Relaxed structures: I41/amd Sn(100) on C2/m CuAl(11-2)

6 cells of Sn(100) on 2 of CuAl(11-2), with [001] along [1-10]; the film is strained by −1.1% and −2.5% in the plane and +1.6% along its normal. The learned potential PET-MAD placed the film on the substrate, for up to three pairs of terminations. DFT then relaxed up to 6 Å on each side of the interface, with the rest of the substrate held and the rest of the film rigid, and the same atoms of each slab alone.

The interface (Al50Cu50Sn48), relaxed in r2SCAN+rVV10:
148
Lattice="6.3022 0 0 0.0201 17.0715 0 0 0 35.84" pbc="T T F"
Cu 1.863 1.138 6.718
Cu 1.873 9.674 6.718
Al 3.765 8.29 7.05
Al 3.775 16.826 7.05
Al 1.709 3.488 7.097
Al 1.257 7.365 7.053
Al 1.719 12.023 7.097
Al 1.267 15.9 7.053
Cu 3.208 5.741 7.154
Cu 3.218 14.276 7.154
Cu 3.946 2.247 7.429
Cu 3.956 10.783 7.429
Al 5.293 4.324 7.505
Al 5.303 12.86 7.505
Al 6.083 1.038 7.85
Al 6.094 9.574 7.85
Cu 5.335 6.806 7.993
Cu 5.345 15.342 7.993
Cu 1.04 5.389 8.465
Cu 1.051 13.924 8.465
Cu 3.118 4.082 9.1
Cu 3.128 12.618 9.1
Al 2.361 1.5 9.189
Al 2.371 10.036 9.189
Al 3.103 6.582 9.458
Al 3.113 15.117 9.458
Cu 4.489 0.141 9.595
Cu 4.499 8.677 9.595
Al 4.886 2.647 9.757
Al 4.896 11.183 9.757
Cu 5.31 5.143 9.967
Al 0.384 7.286 10.017
Cu 5.32 13.679 9.967
Al 0.394 15.822 10.017
Al 1.127 3.74 10.42
Al 1.137 12.276 10.42
Cu 0.33 1.224 10.504
Cu 0.34 9.76 10.504
Cu 2.393 8.35 11.05
Cu 2.403 16.886 11.05
Al 3.638 4.455 11.601
Cu 4.431 6.975 11.572
Al 3.648 12.991 11.601
Cu 4.442 15.511 11.572
Al 4.406 0.922 11.99
Al 4.416 9.458 11.99
Cu 5.765 3.048 12.113
Cu 5.775 11.584 12.113
Al 6.196 5.558 12.276
Al 6.206 14.094 12.276
Cu 0.324 8.068 12.439
Cu 0.334 16.604 12.439
Al 1.673 1.658 12.562
Al 1.683 10.194 12.562
Cu 1.668 4.144 12.979
Al 2.45 6.661 12.952
Cu 1.678 12.679 12.979
Al 2.461 15.196 12.952
Cu 3.706 2.756 13.53
Cu 3.701 11.29 13.514
Cu 5.739 1.346 14.118
Al 4.948 7.367 14.133
Cu 5.725 9.883 14.079
Al 4.961 15.894 14.135
Al 5.721 3.834 14.536
Al 5.704 12.369 14.503
Cu 0.767 5.963 14.633
Cu 0.77 14.504 14.604
Al 1.203 8.47 14.79
Al 1.232 17 14.816
Cu 1.641 10.966 14.949
Cu 1.647 2.448 14.966
Al 2.99 4.571 15.107
Al 2.983 13.095 15.104
Al 3.74 9.588 15.442
Al 3.756 1.024 15.464
Cu 2.961 7.043 15.51
Cu 2.985 15.567 15.517
Cu 5.021 5.698 16.064
Cu 5.011 14.191 16.065
Cu 0.744 12.797 16.529
Cu 0.755 4.279 16.646
Al 6.252 10.278 16.583
Al 0.004 1.682 16.656
Al 0.778 15.233 17.032
Al 0.76 6.775 17.062
Cu 2.074 8.906 17.145
Cu 2.122 0.294 17.21
Al 2.499 2.798 17.344
Al 2.43 11.398 17.421
Cu 2.895 5.394 17.51
Cu 2.88 13.861 17.532
Al 4.277 7.506 17.611
Al 4.324 15.976 17.615
Al 4.92 3.842 17.718
Al 4.951 12.393 17.822
Cu 4.266 9.95 17.874
Cu 4.321 1.38 17.973
Cu 6.301 8.625 18.487
Cu 0.063 17.033 18.57
Sn 1.332 4.321 19.587
Sn 2.018 15.555 19.752
Sn 2.053 9.769 19.879
Sn 2.391 1.429 19.99
Sn 2.891 6.931 20.126
Sn 2.712 12.687 20.143
Sn 4.577 4.337 20.417
Sn 6.071 6.939 20.432
Sn 5.131 10.066 20.385
Sn 6.042 12.88 20.357
Sn 5.024 15.611 20.447
Sn 5.587 1.561 20.515
Sn 1.251 9.928 23.137
Sn 1.197 15.629 23.096
Sn 3.302 1.418 23.17
Sn 1.193 4.243 23.205
Sn 3.305 7.082 23.206
Sn 4.316 9.904 23.242
Sn 3.322 12.787 23.188
Sn 0.25 1.394 23.305
Sn 4.26 4.254 23.32
Sn 0.233 7.107 23.291
Sn 0.21 12.78 23.259
Sn 4.253 15.652 23.303
Sn 2.826 1.407 26.221
Sn 5.977 1.407 26.221
Sn 1.633 4.252 26.222
Sn 4.784 4.252 26.222
Sn 2.833 7.098 26.221
Sn 5.984 7.098 26.221
Sn 1.64 9.942 26.222
Sn 4.791 9.942 26.222
Sn 2.84 12.788 26.221
Sn 5.991 12.788 26.221
Sn 1.647 15.633 26.222
Sn 4.798 15.633 26.222
Sn 0.026 1.412 29.19
Sn 3.177 1.412 29.19
Sn 1.287 4.257 29.193
Sn 4.438 4.257 29.193
Sn 0.033 7.103 29.19
Sn 3.184 7.103 29.19
Sn 1.294 9.947 29.193
Sn 4.445 9.947 29.193
Sn 0.039 12.793 29.19
Sn 3.19 12.793 29.19
Sn 1.3 15.638 29.193
Sn 4.452 15.638 29.193

The strained slab of I41/amd Sn(100) alone (Sn48), relaxed in r2SCAN+rVV10:
48
Lattice="6.3022 0 0 0.0201 17.0715 0 0 0 22.4" pbc="T T F"
Sn 3.072 1.415 6.748
Sn 6.223 1.415 6.748
Sn 1.473 4.261 6.748
Sn 4.624 4.261 6.748
Sn 3.08 7.106 6.748
Sn 6.231 7.105 6.748
Sn 1.479 9.952 6.748
Sn 4.63 9.951 6.748
Sn 3.086 12.796 6.748
Sn 6.237 12.796 6.748
Sn 1.486 15.641 6.748
Sn 4.637 15.643 6.748
Sn 3.04 1.415 9.7
Sn 6.191 1.414 9.7
Sn 1.502 4.259 9.7
Sn 4.654 4.259 9.7
Sn 3.047 7.104 9.7
Sn 6.198 7.106 9.7
Sn 1.509 9.95 9.7
Sn 4.66 9.95 9.7
Sn 3.053 12.796 9.7
Sn 6.205 12.795 9.7
Sn 1.516 15.64 9.7
Sn 4.667 15.64 9.7
Sn 2.867 1.412 12.686
Sn 6.018 1.412 12.686
Sn 1.674 4.257 12.688
Sn 4.825 4.257 12.688
Sn 2.874 7.103 12.686
Sn 6.025 7.103 12.686
Sn 1.681 9.947 12.688
Sn 4.832 9.947 12.688
Sn 2.88 12.793 12.686
Sn 6.031 12.793 12.686
Sn 1.687 15.638 12.688
Sn 4.838 15.638 12.688
Sn 0.066 1.417 15.656
Sn 3.218 1.417 15.656
Sn 1.328 4.262 15.659
Sn 4.479 4.262 15.659
Sn 0.073 7.108 15.656
Sn 3.224 7.108 15.656
Sn 1.334 9.952 15.659
Sn 4.485 9.952 15.659
Sn 0.08 12.798 15.656
Sn 3.231 12.798 15.656
Sn 1.341 15.643 15.659
Sn 4.492 15.643 15.659

The interface (Al50Cu50Sn48), relaxed in r2SCAN+rVV10:
148
Lattice="6.3022 0 0 0.0201 17.0715 0 0 0 35.84" pbc="T T F"
Al 3.729 8.333 6.711
Al 3.739 16.868 6.711
Cu 3.199 5.82 6.824
Cu 3.209 14.355 6.824
Al 1.278 7.46 6.911
Al 1.288 15.995 6.911
Al 1.531 3.224 7.118
Al 1.541 11.76 7.118
Cu 3.858 2.219 7.217
Al 5.266 4.297 7.208
Cu 3.868 10.755 7.217
Al 5.276 12.833 7.208
Al 6.042 1.057 7.518
Al 6.052 9.593 7.518
Cu 5.325 6.798 7.683
Cu 5.335 15.334 7.683
Cu 1.033 5.372 8.175
Cu 1.044 13.908 8.175
Al 2.221 1.096 8.649
Al 2.231 9.632 8.649
Cu 3.146 4.152 8.759
Cu 3.156 12.688 8.759
Al 3.09 6.616 9.15
Al 3.1 15.152 9.15
Cu 4.483 0.145 9.292
Cu 4.493 8.681 9.292
Al 4.819 2.637 9.496
Al 4.829 11.173 9.496
Cu 5.314 5.143 9.681
Al 0.372 7.294 9.716
Cu 5.324 13.678 9.681
Al 0.383 15.83 9.716
Al 1.15 3.696 10.103
Al 1.16 12.231 10.103
Cu 0.32 1.233 10.201
Cu 0.33 9.769 10.201
Cu 2.389 8.354 10.782
Cu 2.399 16.89 10.782
Al 3.626 4.461 11.314
Cu 4.426 6.976 11.271
Al 3.636 12.997 11.314
Cu 4.436 15.512 11.271
Al 4.406 0.922 11.688
Al 4.416 9.458 11.688
Cu 5.765 3.048 11.811
Cu 5.775 11.584 11.811
Al 6.196 5.558 11.974
Al 6.206 14.094 11.974
Cu 0.324 8.068 12.137
Cu 0.334 16.604 12.137
Al 1.673 1.658 12.261
Al 1.683 10.194 12.261
Al 2.45 6.661 12.65
Al 2.461 15.196 12.65
Cu 1.668 4.144 12.677
Cu 1.678 12.679 12.677
Cu 3.7 2.746 13.245
Cu 3.709 11.275 13.238
Cu 5.734 1.348 13.785
Al 4.946 7.385 13.828
Cu 5.742 9.885 13.784
Al 4.96 15.907 13.819
Al 5.72 3.829 14.219
Al 5.718 12.367 14.2
Cu 0.771 5.976 14.329
Cu 0.784 14.517 14.317
Al 1.217 8.478 14.52
Al 1.217 17.003 14.514
Cu 1.651 10.967 14.642
Cu 1.644 2.439 14.663
Al 2.985 4.579 14.78
Al 3.005 13.12 14.755
Al 3.76 1.022 15.161
Cu 2.979 7.047 15.224
Al 3.772 9.569 15.183
Cu 2.991 15.585 15.206
Cu 5.014 5.686 15.733
Cu 5.036 14.215 15.743
Cu 0.751 12.794 16.212
Al 6.279 1.673 16.322
Cu 0.727 4.255 16.3
Al 6.291 10.291 16.353
Al 0.705 6.762 16.735
Al 0.741 15.269 16.773
Cu 2.096 0.362 16.87
Cu 2.108 8.883 16.901
Al 2.498 2.824 17.044
Al 2.544 11.444 17.006
Cu 2.9 13.878 17.127
Cu 2.938 5.331 17.181
Al 4.368 16.011 17.293
Al 4.288 7.473 17.388
Al 4.944 3.857 17.523
Al 5.007 12.461 17.556
Cu 4.319 1.407 17.681
Cu 4.313 9.967 17.69
Cu 0.012 8.563 18.289
Cu 0.046 0.041 18.392
Cu 2.102 7.097 18.739
Cu 2.282 15.724 18.652
Sn 1.091 4.393 19.097
Sn 2.035 10.062 19.407
Sn 2.121 1.47 19.656
Sn 2.453 13.148 19.717
Sn 3.906 5.136 19.91
Sn 5.348 2.082 20.098
Sn 5.301 10.064 20.276
Sn 5.443 12.992 20.269
Sn 4.187 16.253 20.265
Sn 6.277 6.894 20.452
Sn 0.645 15.492 20.55
Sn 3.164 7.899 20.984
Sn 2.141 1.813 23.046
Sn 5.259 1.796 23.129
Sn 0.84 4.559 23.083
Sn 3.99 4.601 23.126
Sn 2.168 13.145 23.118
Sn 0.931 10.348 23.15
Sn 4.092 10.346 23.237
Sn 5.267 13.143 23.218
Sn 1.148 16.045 23.315
Sn 4.192 15.992 23.252
Sn 1.69 7.425 23.401
Sn 5.018 7.427 23.368
Sn 2.506 1.776 26.217
Sn 5.657 1.776 26.217
Sn 0.555 4.622 26.215
Sn 3.706 4.622 26.215
Sn 2.513 7.466 26.217
Sn 5.664 7.466 26.217
Sn 0.561 10.312 26.215
Sn 3.712 10.312 26.215
Sn 2.519 13.157 26.217
Sn 5.67 13.157 26.217
Sn 0.568 16.003 26.215
Sn 3.719 16.003 26.215
Sn 2.16 1.781 29.188
Sn 5.311 1.781 29.188
Sn 0.905 4.627 29.185
Sn 4.056 4.627 29.185
Sn 2.167 7.472 29.188
Sn 5.318 7.472 29.188
Sn 0.912 10.318 29.185
Sn 4.063 10.318 29.185
Sn 2.173 13.162 29.188
Sn 5.324 13.162 29.188
Sn 0.919 16.008 29.185
Sn 4.07 16.008 29.185

The interface (Al50Cu50Sn48), relaxed in r2SCAN+rVV10:
148
Lattice="6.3022 0 0 0.0201 17.0715 0 0 0 35.84" pbc="T T F"
Cu 6.159 2.553 6.602
Cu 6.169 11.089 6.602
Cu 1.83 1.187 6.987
Cu 1.84 9.723 6.987
Al 1.92 3.657 7.142
Al 1.931 12.193 7.142
Al 1.248 7.318 7.289
Al 3.72 8.312 7.347
Al 1.259 15.854 7.289
Al 3.73 16.847 7.347
Cu 3.179 5.827 7.431
Cu 3.189 14.363 7.431
Cu 3.994 2.217 7.696
Al 5.208 4.437 7.705
Cu 4.004 10.753 7.696
Al 5.218 12.973 7.705
Al 6.101 0.803 8.254
Cu 5.325 6.84 8.282
Al 6.111 9.339 8.254
Cu 5.336 15.376 8.282
Cu 1.034 5.375 8.767
Cu 1.044 13.911 8.767
Cu 3.105 4.062 9.348
Cu 3.116 12.597 9.348
Al 2.356 1.536 9.437
Al 2.366 10.071 9.437
Al 3.083 6.561 9.764
Al 3.093 15.097 9.764
Cu 4.448 0.136 9.912
Cu 4.458 8.672 9.912
Al 4.907 2.659 10.007
Al 4.917 11.195 10.007
Cu 5.301 5.136 10.224
Cu 5.311 13.671 10.224
Al 0.378 7.273 10.315
Al 0.388 15.809 10.315
Al 1.137 3.747 10.716
Al 1.147 12.282 10.716
Cu 0.333 1.229 10.787
Cu 0.343 9.765 10.787
Cu 2.388 8.36 11.33
Cu 2.398 16.895 11.33
Al 3.638 4.455 11.882
Cu 4.421 6.973 11.854
Al 3.648 12.991 11.882
Cu 4.431 15.508 11.854
Al 4.406 0.922 12.271
Al 4.416 9.458 12.271
Cu 5.765 3.048 12.394
Cu 5.775 11.584 12.394
Al 6.196 5.558 12.557
Al 6.206 14.094 12.557
Cu 0.324 8.068 12.72
Cu 0.334 16.604 12.72
Al 1.673 1.658 12.844
Al 1.683 10.194 12.844
Al 2.45 6.636 13.224
Al 2.475 15.187 13.24
Cu 1.671 4.139 13.265
Cu 1.681 12.676 13.283
Cu 3.701 2.75 13.828
Cu 3.706 11.29 13.824
Cu 5.74 1.345 14.372
Al 4.936 7.385 14.396
Cu 5.735 9.882 14.36
Al 4.961 15.906 14.418
Al 5.728 3.829 14.799
Al 5.73 12.355 14.801
Cu 0.762 5.962 14.879
Cu 0.791 14.51 14.879
Al 1.22 8.47 15.052
Al 1.226 17.001 15.114
Cu 1.643 2.434 15.252
Cu 1.63 10.96 15.258
Al 2.963 4.543 15.405
Al 3.01 13.076 15.421
Al 3.754 9.593 15.746
Al 3.767 1.065 15.769
Cu 2.942 7.023 15.777
Cu 2.985 15.552 15.825
Cu 5.01 5.704 16.279
Cu 5.066 14.209 16.355
Cu 0.785 12.812 16.822
Al 6.296 1.708 16.907
Cu 0.716 4.306 16.893
Al 6.282 10.114 16.927
Al 0.702 6.868 17.272
Al 0.825 15.272 17.341
Cu 2.087 8.858 17.428
Cu 2.118 0.336 17.468
Cu 2.868 5.378 17.748
Al 2.352 2.836 17.844
Al 4.317 7.503 17.793
Al 2.379 11.33 17.761
Cu 2.932 13.857 17.819
Al 4.376 16.046 17.825
Al 4.866 3.878 18.003
Al 4.982 12.315 18.039
Cu 4.317 1.417 18.244
Cu 4.26 9.908 18.222
Sn 0.247 0.046 19.546
Sn 0.69 5.39 19.722
Sn 1.535 8.464 20.073
Sn 1.351 14.147 20.125
Sn 3.709 5.634 20.291
Sn 0.426 11.306 20.335
Sn 4.49 14.208 20.252
Sn 4.843 8.411 20.426
Sn 3.294 17.045 20.393
Sn 3.54 11.233 20.512
Sn 1.423 2.677 20.608
Sn 4.658 2.726 20.598
Sn 1.93 8.461 23.244
Sn 1.872 14.156 23.245
Sn 6.245 5.617 23.293
Sn 3.026 5.661 23.289
Sn 6.127 11.326 23.311
Sn 5.035 14.163 23.29
Sn 6.176 16.948 23.276
Sn 5.28 2.75 23.45
Sn 2.114 2.8 23.422
Sn 5.151 8.439 23.372
Sn 2.924 11.306 23.431
Sn 2.941 16.971 23.393
Sn 1.462 2.761 26.33
Sn 4.613 2.761 26.33
Sn 0.269 5.606 26.331
Sn 3.42 5.606 26.331
Sn 1.469 8.451 26.33
Sn 4.62 8.451 26.33
Sn 0.276 11.296 26.331
Sn 3.427 11.296 26.331
Sn 1.475 14.142 26.33
Sn 4.626 14.142 26.33
Sn 0.282 16.987 26.331
Sn 3.433 16.987 26.331
Sn 1.813 2.766 29.299
Sn 4.964 2.766 29.299
Sn 3.074 5.611 29.303
Sn 6.225 5.611 29.303
Sn 1.819 8.457 29.299
Sn 4.97 8.457 29.299
Sn 3.08 11.301 29.303
Sn 6.232 11.301 29.303
Sn 1.826 14.147 29.299
Sn 4.977 14.147 29.299
Sn 3.087 16.992 29.303
Sn 6.238 16.992 29.303
